Relaxed crystal structures

Sr2PdH4 (Pnma), relaxed in r2SCAN:
{"group": "Pnma", "cell": {"a": 7.611, "b": 5.494, "c": 9.7}, "sites": [["Sr", "4c", 0.6497, 0.25, 0.4083], ["Sr", "4c", 0.99, 0.25, 0.6691], ["Pd", "4c", 0.2396, 0.25, 0.4161], ["H", "4c", 0.0081, 0.25, 0.3989], ["H", "4c", 0.3229, 0.25, 0.5899], ["H", "8d", 0.3251, 0.9829, 0.3433]]}

Ca2PdH4 (I4/mmm), relaxed in r2SCAN:
{"group": "I4/mmm", "cell": {"a": 3.54, "c": 13.831}, "sites": [["Ca", "4e", 0, 0, 0.3486], ["Pd", "2a", 0, 0, 0], ["H", "4d", 0, 0.5, 0.25], ["H", "4e", 0, 0, 0.1196]]}

Sr2PdH4 (I4/mmm), relaxed in r2SCAN:
{"group": "I4/mmm", "cell": {"a": 3.812, "c": 14.414}, "sites": [["Sr", "4e", 0, 0, 0.3526], ["Pd", "2a", 0, 0, 0], ["H", "4d", 0, 0.5, 0.25], ["H", "4e", 0, 0, 0.1154]]}

Sr2RuH4 (P4/mmm), relaxed in r2SCAN:
{"group": "P4/mmm", "cell": {"a": 5.377, "c": 3.617}, "sites": [["Sr", "2e", 0, 0.5, 0.5], ["Ru", "1a", 0, 0, 0], ["H", "4j", 0.2299, 0.2299, 0]]}

La2RuH4 (I4/mmm), relaxed in r2SCAN:
{"group": "I4/mmm", "cell": {"a": 3.715, "c": 13.817}, "sites": [["La", "4e", 0, 0, 0.3686], ["Ru", "2a", 0, 0, 0], ["H", "4d", 0, 0.5, 0.25], ["H", "4e", 0, 0, 0.1254]]}
